Relaxed surfaces of Mo2N (I41/amd)

Miller indices refer to the conventional cell with roughly a = 4.2 Å, c = 8.0 Å. A slab's termination, or an adsorbate's site, needn't be the most stable one. Unless it was free, the lattice is the bulk crystal's, which may come from another functional.

A (001) slab (16 Mo and 8 N atoms), relaxed in r2SCAN with the first 12 atoms held:
24
Lattice="4.2556 0 0 0 4.2556 0 0 0 28.6596" pbc="T T F"
Mo 2.128 0 11.251
N 2.128 2.128 11.359
Mo 0 2.128 11.467
Mo 0 0 13.232
N 2.128 0 13.34
Mo 2.128 2.128 13.447
Mo 0 2.128 15.212
N 0 0 15.32
Mo 2.128 0 15.428
Mo 2.128 2.128 17.193
N 0 2.128 17.301
Mo 0 0 17.409
N 0 0 7.142
Mo 0 2.128 7.411
Mo 2.128 0 7.506
Mo 2.128 2.128 9.181
Mo 0 0 9.301
N 0 2.128 9.402
N 2.128 2.128 19.257
Mo 2.128 0 19.359
Mo 0 2.128 19.479
Mo 0 0 21.153
Mo 2.128 2.128 21.249
N 2.128 0 21.518

A (100) slab (20 Mo and 10 N atoms), relaxed in r2SCAN with the first 6 atoms held:
30
Lattice="4.2556 0 0 0 7.9222 0 0 0 23.0912" pbc="T T F"
N 0 0 11.546
N 2.128 1.981 11.546
Mo 0 2.088 11.546
Mo 2.128 4.069 11.546
Mo 0 5.834 11.546
Mo 2.128 7.814 11.546
N 2.128 2.118 7.138
N 0 7.785 7.138
Mo 2.128 0.026 7.393
Mo 0 1.955 7.393
Mo 2.128 4.156 7.392
Mo 0 5.747 7.392
Mo 0 0.081 9.388
Mo 2.128 1.899 9.388
N 2.128 3.993 9.393
N 0 5.909 9.393
Mo 0 3.768 9.455
Mo 2.128 6.135 9.455
Mo 0 3.768 13.636
Mo 2.128 6.135 13.636
Mo 0 0.081 13.703
Mo 2.128 1.899 13.703
N 2.128 3.993 13.698
N 0 5.909 13.698
Mo 2.128 0.026 15.698
Mo 0 1.955 15.698
Mo 2.128 4.156 15.699
Mo 0 5.747 15.699
N 2.128 2.118 15.953
N 0 7.785 15.953

A (101) slab (16 Mo and 8 N atoms), relaxed in r2SCAN with the first 8 atoms held:
24
Lattice="4.2556 0 0 -2.1278 4.4964 0 0 0 28.6386" pbc="T T F"
Mo 2.128 1.571 12.027
Mo 0 3.125 12.862
Mo 0 0.374 13.8
N 2.128 0.469 13.851
N 0 2.214 14.788
Mo 2.128 2.309 14.839
Mo 0 4.053 15.776
Mo 0 1.112 16.611
N 2.128 1.889 7.315
Mo 0 1.703 7.497
Mo 2.128 3.618 8.353
Mo 2.128 0.639 8.971
Mo 0 2.401 9.918
N 2.128 2.442 10.07
N 0 4.232 11.014
Mo 2.128 4.283 11.139
Mo 2.128 2.896 17.499
N 0 2.946 17.625
N 0 0.24 18.569
Mo 2.128 0.281 18.721
Mo 0 2.043 19.667
Mo 2.128 3.561 20.285
Mo 2.128 0.979 21.142
N 0 0.793 21.324

A (105) slab (28 Mo and 14 N atoms), relaxed in r2SCAN with the first 16 atoms held:
42
Lattice="4.2556 0 0 -2.1278 11.3525 0 0 0 24.6029" pbc="T T F"
Mo 2.128 4.105 10.361
Mo 0 8.784 10.732
Mo 0 2.036 10.901
Mo 2.128 6.715 11.272
N 0 6.752 11.373
N 0 0.079 11.745
Mo 2.128 0.117 11.846
Mo 0 4.796 12.217
Mo 2.128 9.4 12.386
Mo 2.128 2.727 12.757
N 0 2.764 12.858
N 2.128 7.443 13.229
Mo 0 7.481 13.331
Mo 0 0.808 13.702
Mo 2.128 5.412 13.871
Mo 0 10.091 14.242
N 2.128 0.521 7.205
Mo 0 0.591 7.483
Mo 2.128 5.41 8.023
Mo 0 10.032 8.139
N 2.128 3.374 8.291
Mo 0 3.264 8.494
N 0 8.076 8.683
Mo 2.128 7.954 8.835
Mo 2.128 1.399 9.096
Mo 0 6.106 9.346
Mo 2.128 10.717 9.74
N 0 10.777 9.965
N 0 4.123 10.309
N 2.128 10.073 14.294
N 2.128 3.419 14.638
Mo 0 3.478 14.863
Mo 2.128 8.09 15.257
Mo 2.128 1.444 15.507
Mo 0 6.242 15.768
N 2.128 6.119 15.92
Mo 2.128 10.932 16.109
N 0 10.822 16.312
Mo 2.128 4.164 16.464
Mo 0 8.785 16.58
Mo 0 2.253 17.119
N 2.128 2.323 17.398
